Relaxed structures from a DFT study of the Cu vacancy at the 1/2⟨110⟩ edge dislocation in Cu (Fm-3m)

They can include metastable forms and reference structures, such as a clean host or a free molecule. Learned potentials proposed many of the starting structures, and made any amorphous part.

The defect in the dipole's cell (Cu743), relaxed in PBEsol with the first 504 atoms held:
743
Lattice="39.2928 0 0 0.0652 24.6673 2.1821 0 0 8.7284" pbc="T T T"
Cu 5.089 1.185 0.643
Cu 7.713 1.241 0.63
Cu 12.999 1.242 0.629
Cu 15.63 1.194 0.639
Cu 10.354 1.254 0.627
Cu 18.799 7.198 0.646
Cu 31.32 0.75 0.717
Cu 33.928 0.782 0.716
Cu 36.534 0.855 0.705
Cu 39.145 0.963 0.687
Cu 2.47 1.083 0.664
Cu 18.251 1.096 0.66
Cu 4.413 7.314 0.707
Cu 16.393 7.328 0.745
Cu 6.801 7.376 0.841
Cu 14.007 7.36 0.882
Cu 9.194 7.347 0.952
Cu 11.606 7.337 0.968
Cu 11.69 3.262 1.247
Cu 1.09 3.043 1.344
Cu 19.637 3.057 1.338
Cu 3.714 3.163 1.313
Cu 6.355 3.248 1.277
Cu 14.358 3.248 1.267
Cu 17.007 3.177 1.303
Cu 9.016 3.266 1.251
Cu 32.524 8.962 1.328
Cu 35.009 8.998 1.342
Cu 27.433 2.8 1.384
Cu 30.016 2.782 1.385
Cu 32.599 2.797 1.386
Cu 35.184 2.846 1.381
Cu 22.25 2.94 1.364
Cu 24.846 2.852 1.379
Cu 37.776 2.931 1.367
Cu 37.483 9.075 1.36
Cu 0.648 9.191 1.385
Cu 3.089 9.328 1.43
Cu 17.708 9.346 1.448
Cu 37.361 15.303 1.44
Cu 5.526 9.432 1.498
Cu 15.269 9.433 1.52
Cu 0.508 15.44 1.487
Cu 2.964 15.559 1.514
Cu 5.437 15.64 1.531
Cu 7.921 15.679 1.546
Cu 12.893 15.679 1.548
Cu 10.399 9.442 1.607
Cu 12.832 9.444 1.587
Cu 7.966 9.455 1.571
Cu 10.407 15.689 1.554
Cu 10.356 5.27 1.825
Cu 13.034 5.269 1.841
Cu 4.961 5.233 1.935
Cu 15.742 5.24 1.909
Cu 7.671 5.276 1.856
Cu 21.044 5.02 2.031
Cu 38.989 5.01 2.039
Cu 2.3 5.124 2.001
Cu 18.425 5.138 1.986
Cu 28.745 4.833 2.072
Cu 31.298 4.831 2.073
Cu 23.625 4.925 2.056
Cu 26.189 4.862 2.068
Cu 33.853 4.858 2.071
Cu 36.414 4.918 2.061
Cu 33.744 11.046 2.075
Cu 36.209 11.102 2.103
Cu 38.665 11.208 2.132
Cu 1.818 11.341 2.164
Cu 4.266 11.46 2.203
Cu 6.72 11.522 2.248
Cu 16.533 11.468 2.212
Cu 36.041 17.319 2.158
Cu 38.456 17.451 2.243
Cu 35.344 23.451 2.234
Cu 37.963 23.549 2.213
Cu 1.288 23.669 2.191
Cu 3.9 23.779 2.171
Cu 16.947 23.789 2.17
Cu 6.506 23.856 2.16
Cu 9.114 23.892 2.158
Cu 11.727 23.894 2.159
Cu 14.338 23.862 2.16
Cu 9.175 11.532 2.286
Cu 11.625 11.528 2.291
Cu 14.078 11.518 2.26
Cu 1.626 17.575 2.27
Cu 4.123 17.67 2.273
Cu 6.636 17.729 2.274
Cu 14.188 17.732 2.275
Cu 9.154 17.755 2.276
Cu 11.671 17.755 2.277
Cu 3.779 1.138 2.835
Cu 6.399 1.22 2.817
Cu 14.316 1.224 2.814
Cu 16.941 1.15 2.831
Cu 9.031 1.251 2.81
Cu 11.678 1.251 2.809
Cu 24.998 6.94 2.784
Cu 27.512 6.899 2.781
Cu 30.03 6.886 2.78
Cu 32.547 6.896 2.782
Cu 35.064 6.934 2.784
Cu 22.495 7.017 2.787
Cu 37.572 7.008 2.784
Cu 0.765 7.115 2.794
Cu 20.02 7.13 2.805
Cu 3.209 7.248 2.841
Cu 34.956 13.138 2.828
Cu 32.625 0.761 2.899
Cu 35.231 0.814 2.894
Cu 37.838 0.906 2.879
Cu 1.16 1.023 2.858
Cu 19.562 1.036 2.854
Cu 17.591 7.269 2.869
Cu 37.408 13.226 2.871
Cu 0.561 13.357 2.907
Cu 3.01 13.484 2.937
Cu 5.608 7.36 2.953
Cu 15.2 7.36 2.996
Cu 5.47 13.57 2.965
Cu 7.936 13.607 2.993
Cu 10.403 13.612 3.007
Cu 12.869 13.604 2.997
Cu 15.334 13.572 2.97
Cu 0.148 19.567 3.039
Cu 2.738 19.674 3.008
Cu 5.306 19.753 2.991
Cu 7.864 19.8 2.985
Cu 10.417 19.815 2.985
Cu 12.971 19.803 2.987
Cu 12.81 7.347 3.118
Cu 7.995 7.365 3.088
Cu 36.807 19.45 3.092
Cu 10.399 7.336 3.155
Cu 7.683 3.263 3.444
Cu 10.353 3.264 3.428
Cu 13.026 3.259 3.437
Cu 20.946 2.996 3.534
Cu 39.077 2.984 3.539
Cu 2.4 3.104 3.512
Cu 18.324 3.12 3.504
Cu 5.032 3.214 3.477
Cu 15.685 3.222 3.467
Cu 31.281 8.956 3.506
Cu 33.767 8.975 3.517
Cu 36.248 9.031 3.533
Cu 26.14 2.821 3.565
Cu 28.725 2.787 3.567
Cu 31.308 2.786 3.568
Cu 33.891 2.817 3.567
Cu 23.549 2.892 3.555
Cu 36.479 2.884 3.558
Cu 38.715 9.129 3.553
Cu 1.87 9.259 3.587
Cu 18.926 9.278 3.602
Cu 4.307 9.389 3.643
Cu 36.143 15.245 3.589
Cu 38.58 15.371 3.648
Cu 14.05 9.445 3.74
Cu 16.489 9.4 3.664
Cu 6.747 9.452 3.719
Cu 1.733 15.503 3.684
Cu 4.199 15.605 3.705
Cu 6.678 15.664 3.721
Cu 9.164 15.687 3.733
Cu 11.65 15.686 3.735
Cu 14.135 15.665 3.723
Cu 38.032 21.527 3.731
Cu 1.356 21.648 3.703
Cu 3.956 21.751 3.683
Cu 6.545 21.821 3.673
Cu 14.296 21.827 3.674
Cu 9.128 21.856 3.671
Cu 11.711 21.858 3.672
Cu 9.183 9.448 3.778
Cu 11.615 9.441 3.786
Cu 35.399 21.422 3.766
Cu 9.018 5.274 4.016
Cu 11.693 5.269 4.009
Cu 17.093 5.196 4.133
Cu 6.315 5.265 4.074
Cu 14.385 5.262 4.051
Cu 24.909 4.889 4.246
Cu 35.132 4.884 4.25
Cu 22.338 4.968 4.228
Cu 37.699 4.961 4.234
Cu 0.993 5.065 4.204
Cu 19.741 5.077 4.194
Cu 3.622 5.183 4.154
Cu 27.468 4.844 4.253
Cu 30.021 4.828 4.255
Cu 32.575 4.841 4.255
Cu 34.978 11.068 4.271
Cu 37.438 11.149 4.3
Cu 0.595 11.273 4.329
Cu 5.203 23.822 4.347
Cu 15.642 23.831 4.346
Cu 7.809 23.879 4.34
Cu 10.42 23.897 4.341
Cu 13.033 23.882 4.341
Cu 3.041 11.406 4.365
Cu 5.492 11.499 4.407
Cu 15.305 11.501 4.418
Cu 37.243 17.382 4.391
Cu 0.389 17.517 4.444
Cu 34.033 23.419 4.424
Cu 36.653 23.495 4.406
Cu 39.272 23.609 4.384
Cu 2.595 23.727 4.363
Cu 7.948 11.531 4.452
Cu 10.4 11.53 4.475
Cu 12.851 11.526 4.461
Cu 2.872 17.626 4.455
Cu 5.379 17.704 4.455
Cu 7.895 17.745 4.457
Cu 12.93 17.747 4.459
Cu 10.413 17.758 4.459
Cu 2.47 1.083 5.029
Cu 18.251 1.096 5.024
Cu 5.089 1.185 5.007
Cu 7.713 1.241 4.994
Cu 12.999 1.242 4.993
Cu 15.63 1.194 5.003
Cu 10.354 1.254 4.991
Cu 26.254 6.915 4.964
Cu 28.771 6.889 4.962
Cu 31.288 6.888 4.963
Cu 33.806 6.911 4.966
Cu 23.744 6.974 4.967
Cu 36.32 6.966 4.966
Cu 21.253 7.069 4.975
Cu 38.819 7.058 4.969
Cu 1.993 7.179 4.992
Cu 18.799 7.198 5.011
Cu 36.183 13.174 5.033
Cu 31.32 0.75 5.081
Cu 33.928 0.782 5.08
Cu 36.534 0.855 5.07
Cu 39.145 0.963 5.051
Cu 4.413 7.314 5.071
Cu 16.393 7.328 5.109
Cu 38.631 13.289 5.072
Cu 1.784 13.423 5.105
Cu 4.239 13.533 5.133
Cu 6.801 7.376 5.206
Cu 14.007 7.36 5.246
Cu 6.703 13.594 5.162
Cu 9.17 13.612 5.185
Cu 11.636 13.61 5.187
Cu 14.101 13.593 5.167
Cu 38.132 19.508 5.243
Cu 1.447 19.623 5.204
Cu 4.023 19.717 5.18
Cu 6.586 19.781 5.169
Cu 9.141 19.811 5.166
Cu 11.694 19.812 5.167
Cu 14.249 19.785 5.171
Cu 9.194 7.347 5.316
Cu 11.606 7.337 5.332
Cu 35.464 19.403 5.313
Cu 6.355 3.248 5.641
Cu 14.358 3.248 5.632
Cu 9.016 3.266 5.615
Cu 11.69 3.262 5.612
Cu 27.433 2.8 5.749
Cu 35.184 2.846 5.746
Cu 22.25 2.94 5.728
Cu 24.846 2.852 5.743
Cu 37.776 2.931 5.731
Cu 1.09 3.043 5.708
Cu 19.637 3.057 5.702
Cu 3.714 3.163 5.677
Cu 17.007 3.177 5.668
Cu 32.524 8.962 5.692
Cu 35.009 8.998 5.707
Cu 37.483 9.075 5.724
Cu 30.016 2.782 5.75
Cu 32.599 2.797 5.75
Cu 0.648 9.191 5.75
Cu 3.089 9.328 5.794
Cu 17.708 9.346 5.812
Cu 37.361 15.303 5.804
Cu 5.526 9.432 5.862
Cu 15.269 9.433 5.884
Cu 7.966 9.455 5.936
Cu 0.508 15.44 5.851
Cu 2.964 15.559 5.878
Cu 5.437 15.64 5.896
Cu 7.921 15.679 5.91
Cu 10.407 15.689 5.918
Cu 12.893 15.679 5.912
Cu 36.717 21.469 5.93
Cu 39.343 21.589 5.898
Cu 2.658 21.703 5.874
Cu 5.251 21.791 5.859
Cu 7.837 21.843 5.854
Cu 13.003 21.847 5.855
Cu 15.589 21.798 5.86
Cu 10.42 21.861 5.854
Cu 10.399 9.442 5.971
Cu 12.832 9.444 5.951
Cu 7.671 5.276 6.22
Cu 10.356 5.27 6.189
Cu 13.034 5.268 6.205
Cu 18.425 5.138 6.35
Cu 4.961 5.233 6.299
Cu 15.742 5.24 6.273
Cu 28.745 4.833 6.436
Cu 31.298 4.831 6.437
Cu 23.625 4.925 6.421
Cu 26.189 4.862 6.432
Cu 33.853 4.858 6.435
Cu 36.414 4.918 6.425
Cu 21.044 5.02 6.395
Cu 38.989 5.01 6.403
Cu 2.3 5.124 6.365
Cu 33.744 11.046 6.439
Cu 36.209 11.102 6.468
Cu 38.665 11.208 6.496
Cu 1.818 11.341 6.528
Cu 36.041 17.319 6.522
Cu 3.9 23.779 6.536
Cu 16.947 23.789 6.534
Cu 6.506 23.856 6.524
Cu 9.114 23.892 6.523
Cu 11.727 23.894 6.523
Cu 14.338 23.862 6.525
Cu 4.266 11.46 6.567
Cu 6.72 11.522 6.612
Cu 9.175 11.532 6.65
Cu 14.078 11.518 6.624
Cu 16.533 11.468 6.577
Cu 38.456 17.451 6.607
Cu 1.626 17.575 6.634
Cu 4.123 17.67 6.637
Cu 6.636 17.729 6.638
Cu 14.188 17.732 6.639
Cu 9.154 17.755 6.641
Cu 11.671 17.755 6.642
Cu 35.344 23.451 6.598
Cu 37.963 23.549 6.577
Cu 1.288 23.669 6.555
Cu 11.625 11.528 6.655
Cu 24.998 6.94 7.148
Cu 27.512 6.899 7.145
Cu 30.03 6.886 7.144
Cu 32.547 6.896 7.146
Cu 35.064 6.934 7.148
Cu 37.572 7.008 7.148
Cu 37.838 0.906 7.243
Cu 1.16 1.023 7.222
Cu 19.562 1.036 7.218
Cu 3.779 1.138 7.199
Cu 6.399 1.22 7.181
Cu 14.316 1.224 7.178
Cu 16.941 1.15 7.195
Cu 9.031 1.251 7.173
Cu 11.678 1.251 7.173
Cu 22.495 7.017 7.151
Cu 0.765 7.115 7.157
Cu 20.02 7.13 7.168
Cu 3.209 7.248 7.204
Cu 17.591 7.269 7.233
Cu 34.956 13.138 7.192
Cu 37.408 13.226 7.235
Cu 32.625 0.761 7.263
Cu 35.231 0.814 7.258
Cu 5.608 7.36 7.316
Cu 0.561 13.357 7.271
Cu 3.01 13.484 7.302
Cu 5.47 13.57 7.33
Cu 15.334 13.572 7.334
Cu 7.864 19.8 7.349
Cu 10.417 19.815 7.349
Cu 15.2 7.36 7.36
Cu 7.936 13.607 7.357
Cu 10.403 13.612 7.371
Cu 12.869 13.604 7.362
Cu 0.148 19.567 7.403
Cu 2.738 19.674 7.372
Cu 5.306 19.753 7.355
Cu 12.971 19.803 7.351
Cu 10.399 7.336 7.519
Cu 12.809 7.347 7.482
Cu 7.995 7.365 7.452
Cu 36.807 19.45 7.456
Cu 5.032 3.214 7.841
Cu 15.685 3.222 7.83
Cu 7.683 3.263 7.808
Cu 10.353 3.264 7.792
Cu 13.026 3.259 7.801
Cu 26.14 2.821 7.929
Cu 28.725 2.787 7.931
Cu 31.308 2.786 7.932
Cu 33.891 2.817 7.931
Cu 23.549 2.892 7.919
Cu 36.479 2.884 7.921
Cu 20.946 2.996 7.898
Cu 39.077 2.984 7.902
Cu 2.4 3.104 7.875
Cu 18.324 3.12 7.868
Cu 31.281 8.956 7.869
Cu 33.767 8.975 7.881
Cu 36.248 9.031 7.896
Cu 38.715 9.129 7.917
Cu 1.87 9.259 7.951
Cu 18.926 9.278 7.965
Cu 4.307 9.389 8.007
Cu 16.489 9.4 8.028
Cu 36.143 15.245 7.954
Cu 38.58 15.371 8.013
Cu 1.733 15.503 8.049
Cu 3.956 21.751 8.048
Cu 6.545 21.821 8.037
Cu 14.296 21.827 8.038
Cu 9.128 21.856 8.036
Cu 11.711 21.858 8.036
Cu 9.183 9.448 8.142
Cu 14.05 9.445 8.104
Cu 6.747 9.452 8.083
Cu 4.199 15.605 8.07
Cu 6.678 15.664 8.086
Cu 9.164 15.687 8.098
Cu 11.65 15.686 8.099
Cu 14.135 15.665 8.088
Cu 35.399 21.422 8.13
Cu 38.032 21.527 8.095
Cu 1.356 21.648 8.067
Cu 11.615 9.441 8.15
Cu 6.315 5.265 8.438
Cu 9.018 5.274 8.38
Cu 11.693 5.269 8.373
Cu 14.385 5.262 8.414
Cu 3.622 5.183 8.518
Cu 17.093 5.196 8.497
Cu 27.468 4.844 8.616
Cu 30.021 4.828 8.618
Cu 32.575 4.841 8.619
Cu 24.909 4.889 8.609
Cu 35.132 4.884 8.613
Cu 22.338 4.968 8.592
Cu 37.699 4.961 8.597
Cu 0.993 5.065 8.568
Cu 19.741 5.077 8.558
Cu 34.978 11.068 8.635
Cu 37.438 11.149 8.663
Cu 0.595 11.273 8.693
Cu 3.041 11.406 8.729
Cu 39.272 23.609 8.749
Cu 2.595 23.727 8.727
Cu 5.203 23.822 8.711
Cu 15.642 23.831 8.711
Cu 7.809 23.879 8.705
Cu 10.42 23.897 8.706
Cu 13.033 23.882 8.706
Cu 5.492 11.499 8.771
Cu 7.948 11.531 8.816
Cu 10.4 11.53 8.839
Cu 12.851 11.526 8.825
Cu 15.305 11.501 8.782
Cu 37.243 17.382 8.756
Cu 0.389 17.517 8.809
Cu 2.872 17.626 8.82
Cu 5.379 17.704 8.82
Cu 7.895 17.745 8.822
Cu 12.93 17.747 8.823
Cu 10.413 17.758 8.824
Cu 34.033 23.419 8.789
Cu 36.653 23.495 8.771
Cu 26.254 6.915 9.328
Cu 28.771 6.889 9.326
Cu 31.288 6.888 9.327
Cu 33.806 6.911 9.329
Cu 23.744 6.974 9.331
Cu 36.32 6.966 9.33
Cu 21.253 7.069 9.338
Cu 38.819 7.058 9.332
Cu 1.993 7.179 9.356
Cu 36.183 13.174 9.398
Cu 38.631 13.289 9.437
Cu 1.784 13.423 9.47
Cu 4.239 13.533 9.498
Cu 6.703 13.594 9.527
Cu 9.17 13.612 9.549
Cu 14.101 13.593 9.532
Cu 4.023 19.717 9.545
Cu 6.586 19.781 9.534
Cu 9.141 19.811 9.531
Cu 11.694 19.812 9.532
Cu 14.249 19.785 9.536
Cu 11.636 13.61 9.552
Cu 38.132 19.508 9.608
Cu 1.447 19.623 9.568
Cu 35.464 19.403 9.677
Cu 2.658 21.703 10.239
Cu 5.251 21.791 10.224
Cu 7.837 21.843 10.218
Cu 13.003 21.847 10.22
Cu 15.589 21.798 10.224
Cu 10.42 21.861 10.219
Cu 36.717 21.469 10.295
Cu 39.343 21.589 10.263
Cu 28.702 0.749 0.715
Cu 26.093 0.783 0.715
Cu 23.488 0.86 0.703
Cu 20.875 0.971 0.682
Cu 25.071 9.009 1.344
Cu 27.552 8.97 1.327
Cu 30.037 8.956 1.321
Cu 22.6 9.086 1.366
Cu 20.146 9.207 1.397
Cu 34.92 15.208 1.37
Cu 22.745 15.311 1.44
Cu 20.308 15.451 1.494
Cu 15.377 15.645 1.535
Cu 17.852 15.569 1.519
Cu 26.385 17.304 1.907
Cu 28.808 17.318 1.875
Cu 31.237 17.3 1.908
Cu 33.644 17.269 2.019
Cu 28.811 11.037 2.051
Cu 31.277 11.032 2.053
Cu 23.882 11.114 2.106
Cu 26.345 11.062 2.071
Cu 21.427 11.22 2.139
Cu 18.983 11.359 2.173
Cu 24.054 17.298 2.195
Cu 24.801 23.444 2.236
Cu 27.422 23.395 2.244
Cu 30.075 23.392 2.247
Cu 32.718 23.4 2.245
Cu 22.19 23.547 2.207
Cu 19.565 23.678 2.186
Cu 21.671 17.457 2.254
Cu 19.21 17.585 2.273
Cu 16.708 17.677 2.275
Cu 27.597 13.124 2.775
Cu 30.048 13.116 2.762
Cu 32.5 13.113 2.784
Cu 25.142 13.15 2.821
Cu 30.012 0.746 2.897
Cu 24.791 0.817 2.895
Cu 27.399 0.762 2.899
Cu 22.181 0.915 2.877
Cu 22.688 13.232 2.873
Cu 20.246 13.373 2.913
Cu 17.796 13.496 2.943
Cu 20.695 19.576 3.034
Cu 18.102 19.683 3.006
Cu 15.531 19.759 2.992
Cu 23.342 19.444 3.092
Cu 26.032 19.369 3.168
Cu 28.745 19.381 3.223
Cu 31.413 19.37 3.22
Cu 34.109 19.375 3.171
Cu 28.831 15.204 3.444
Cu 23.833 9.041 3.537
Cu 26.31 8.983 3.516
Cu 28.794 8.958 3.504
Cu 26.395 15.212 3.479
Cu 31.263 15.198 3.456
Cu 33.701 15.19 3.514
Cu 21.37 9.142 3.562
Cu 23.961 15.242 3.589
Cu 21.532 15.385 3.659
Cu 19.086 15.518 3.692
Cu 16.618 15.613 3.71
Cu 22.116 21.531 3.723
Cu 19.492 21.658 3.699
Cu 16.887 21.76 3.682
Cu 24.745 21.42 3.774
Cu 27.394 21.378 3.796
Cu 30.077 21.383 3.81
Cu 32.746 21.379 3.797
Cu 27.634 17.303 4.072
Cu 30.041 17.31 4.065
Cu 32.451 17.282 4.138
Cu 27.578 11.042 4.241
Cu 30.043 11.032 4.232
Cu 32.51 11.036 4.245
Cu 25.113 11.077 4.271
Cu 22.653 11.159 4.306
Cu 20.206 11.292 4.338
Cu 25.262 17.282 4.261
Cu 34.842 17.278 4.274
Cu 17.76 11.422 4.375
Cu 22.887 17.393 4.436
Cu 26.113 23.419 4.427
Cu 28.748 23.392 4.427
Cu 31.399 23.392 4.43
Cu 23.493 23.502 4.407
Cu 20.875 23.619 4.379
Cu 18.255 23.738 4.359
Cu 20.451 17.532 4.458
Cu 17.962 17.637 4.46
Cu 15.45 17.709 4.458
Cu 28.821 13.116 4.947
Cu 20.873 0.974 5.048
Cu 26.369 13.131 4.973
Cu 31.271 13.113 4.952
Cu 33.726 13.12 4.988
Cu 23.916 13.183 5.031
Cu 28.704 0.748 5.08
Cu 26.095 0.782 5.08
Cu 23.489 0.859 5.07
Cu 21.472 13.308 5.079
Cu 19.026 13.443 5.112
Cu 16.568 13.542 5.139
Cu 21.995 19.524 5.239
Cu 19.389 19.637 5.201
Cu 16.812 19.726 5.18
Cu 24.672 19.396 5.327
Cu 27.386 19.368 5.383
Cu 30.071 19.373 5.41
Cu 32.753 19.366 5.386
Cu 27.615 15.197 5.638
Cu 30.045 15.203 5.628
Cu 25.071 9.007 5.709
Cu 27.551 8.969 5.692
Cu 30.037 8.956 5.686
Cu 22.6 9.087 5.732
Cu 25.183 15.219 5.724
Cu 32.479 15.191 5.663
Cu 34.921 15.207 5.735
Cu 20.147 9.209 5.761
Cu 22.761 15.324 5.817
Cu 20.32 15.461 5.862
Cu 15.38 15.645 5.9
Cu 17.859 15.573 5.884
Cu 23.421 21.476 5.93
Cu 20.795 21.603 5.894
Cu 18.185 21.714 5.872
Cu 26.066 21.382 5.97
Cu 28.733 21.378 5.986
Cu 31.41 21.378 5.988
Cu 34.075 21.392 5.965
Cu 26.476 17.267 6.324
Cu 28.841 17.308 6.253
Cu 31.25 17.299 6.277
Cu 28.809 11.04 6.417
Cu 31.275 11.035 6.418
Cu 26.345 11.063 6.437
Cu 33.649 17.269 6.386
Cu 23.883 11.117 6.471
Cu 21.429 11.224 6.503
Cu 18.983 11.361 6.537
Cu 24.15 17.33 6.608
Cu 21.71 17.474 6.639
Cu 19.224 17.59 6.644
Cu 16.711 17.678 6.641
Cu 24.803 23.446 6.601
Cu 27.427 23.395 6.61
Cu 30.073 23.389 6.611
Cu 32.717 23.4 6.61
Cu 22.182 23.559 6.577
Cu 19.561 23.682 6.552
Cu 27.591 13.134 7.142
Cu 30.04 13.123 7.129
Cu 32.496 13.115 7.149
Cu 22.184 0.91 7.24
Cu 22.691 13.238 7.238
Cu 25.143 13.161 7.188
Cu 30.01 0.744 7.261
Cu 24.791 0.813 7.258
Cu 27.396 0.759 7.262
Cu 20.249 13.378 7.278
Cu 17.797 13.498 7.307
Cu 20.686 19.583 7.4
Cu 18.098 19.685 7.371
Cu 15.53 19.759 7.357
Cu 26.014 19.309 7.549
Cu 34.106 19.376 7.535
Cu 23.315 19.46 7.451
Cu 28.718 19.367 7.586
Cu 31.402 19.369 7.586
Cu 28.807 15.225 7.814
Cu 31.25 15.203 7.823
Cu 23.834 9.043 7.902
Cu 26.31 8.987 7.882
Cu 28.794 8.962 7.87
Cu 21.371 9.144 7.926
Cu 26.37 15.248 7.867
Cu 33.696 15.191 7.878
Cu 23.971 15.261 7.957
Cu 21.545 15.395 8.022
Cu 16.885 21.76 8.048
Cu 19.093 15.519 8.056
Cu 16.621 15.613 8.073
Cu 24.748 21.39 8.131
Cu 22.104 21.535 8.095
Cu 19.486 21.661 8.066
Cu 27.385 21.366 8.158
Cu 30.067 21.376 8.17
Cu 32.743 21.378 8.16
Cu 30.008 17.314 8.434
Cu 27.53 17.32 8.468
Cu 32.437 17.282 8.503
Cu 30.043 11.035 8.596
Cu 32.51 11.037 8.609
Cu 25.114 11.087 8.636
Cu 27.577 11.052 8.606
Cu 34.837 17.278 8.638
Cu 22.654 11.164 8.669
Cu 20.204 11.289 8.701
Cu 17.759 11.42 8.738
Cu 20.871 23.619 8.746
Cu 18.253 23.739 8.725
Cu 23.007 17.39 8.777
Cu 20.485 17.529 8.816
Cu 17.973 17.636 8.822
Cu 15.453 17.708 8.821
Cu 26.109 23.409 8.787
Cu 28.744 23.387 8.791
Cu 31.395 23.39 8.792
Cu 23.498 23.487 8.77
Cu 26.367 13.149 9.342
Cu 28.82 13.125 9.312
Cu 31.271 13.115 9.316
Cu 33.726 13.12 9.351
Cu 23.915 13.191 9.396
Cu 21.466 13.302 9.44
Cu 19.021 13.438 9.474
Cu 16.566 13.541 9.503
Cu 16.816 19.724 9.544
Cu 24.707 19.294 9.65
Cu 22.02 19.498 9.602
Cu 19.399 19.63 9.565
Cu 32.755 19.367 9.748
Cu 27.404 19.387 9.757
Cu 30.075 19.378 9.773
Cu 27.602 15.218 10.005
Cu 30.04 15.207 9.991
Cu 32.478 15.191 10.026
Cu 25.169 15.24 10.071
Cu 18.187 21.711 10.237
Cu 23.442 21.442 10.285
Cu 26.054 21.373 10.326
Cu 34.074 21.392 10.329
Cu 20.804 21.59 10.257
Cu 28.739 21.388 10.354
Cu 31.412 21.38 10.351
